Relaxed structures: P-6m2 LiPd(10-10) on Pnma LaYO3(100)

9 cells of LiPd(10-10) on 2 of LaYO3(100), with [1-21-6] along [010]; the film is strained by +0.6% and −3.4% in the plane and +0.7% along its normal. The learned potential PET-MAD placed the film on the substrate, for up to three pairs of terminations. DFT then relaxed up to 6 Å on each side of the interface, with the rest of the substrate held and the rest of the film rigid, and the same atoms of each slab alone.

The strained slab of P-6m2 LiPd(10-10) alone (45 Li and 45 Pd atoms), relaxed in r2SCAN+rVV10:
90
Lattice="0 8.4871 0 -11.7352 0 0 0 0 24" pbc="T T F"
Pd -8.097 0.517 6.767
Pd -10.705 1.459 6.768
Pd -1.578 2.402 6.767
Pd -4.186 3.345 6.767
Pd -6.794 4.288 6.767
Pd -9.402 5.232 6.768
Pd -0.274 6.176 6.768
Pd -2.881 7.118 6.768
Pd -5.489 8.061 6.767
Li -0.927 0.046 7.273
Li -3.534 0.988 7.272
Li -6.142 1.931 7.274
Li -8.751 2.874 7.272
Li -11.358 3.817 7.27
Li -2.23 4.761 7.27
Li -4.838 5.704 7.27
Li -7.446 6.647 7.271
Li -10.053 7.59 7.273
Pd -6.793 0.044 9.094
Pd -9.4 0.988 9.094
Pd -0.273 1.931 9.094
Pd -2.881 2.874 9.094
Pd -5.489 3.816 9.094
Pd -8.096 4.76 9.094
Pd -10.704 5.704 9.094
Pd -1.577 6.645 9.094
Pd -4.185 7.589 9.094
Li -2.23 0.518 9.771
Li -4.837 1.46 9.771
Li -7.445 2.404 9.772
Li -10.053 3.346 9.771
Li -0.926 4.29 9.771
Li -3.534 5.233 9.771
Li -6.14 6.175 9.77
Li -8.749 7.117 9.772
Li -11.357 8.062 9.772
Pd -8.096 0.517 11.439
Pd -10.703 1.46 11.439
Pd -1.576 2.403 11.439
Pd -4.184 3.346 11.439
Pd -6.791 4.289 11.439
Pd -9.399 5.232 11.439
Pd -0.272 6.175 11.439
Pd -2.88 7.117 11.439
Pd -5.488 8.061 11.439
Li -0.924 0.045 12.235
Li -3.531 0.988 12.235
Li -6.139 1.931 12.235
Li -8.747 2.874 12.235
Li -11.355 3.817 12.235
Li -2.228 4.76 12.235
Li -4.835 5.703 12.235
Li -7.443 6.646 12.235
Li -10.051 7.589 12.235
Pd -6.791 0.047 13.812
Pd -9.398 0.99 13.812
Pd -0.271 1.933 13.812
Pd -2.879 2.876 13.812
Pd -5.487 3.819 13.812
Pd -8.095 4.762 13.812
Pd -10.702 5.705 13.812
Pd -1.575 6.648 13.812
Pd -4.183 7.591 13.812
Li -2.227 0.515 14.665
Li -4.834 1.458 14.665
Li -7.442 2.401 14.665
Li -10.05 3.344 14.665
Li -0.923 4.287 14.665
Li -3.53 5.23 14.665
Li -6.138 6.173 14.665
Li -8.746 7.116 14.665
Li -11.354 8.059 14.665
Pd -8.096 0.515 16.19
Pd -10.704 1.458 16.19
Pd -1.576 2.401 16.19
Pd -4.184 3.344 16.19
Pd -6.792 4.287 16.19
Pd -9.4 5.23 16.19
Pd -0.273 6.173 16.19
Pd -2.88 7.116 16.19
Pd -5.488 8.059 16.19
Li -0.927 0.042 17.195
Li -3.535 0.985 17.195
Li -6.143 1.928 17.195
Li -8.751 2.872 17.195
Li -11.359 3.814 17.195
Li -2.231 4.758 17.195
Li -4.839 5.7 17.195
Li -7.447 6.644 17.195
Li -10.055 7.587 17.195
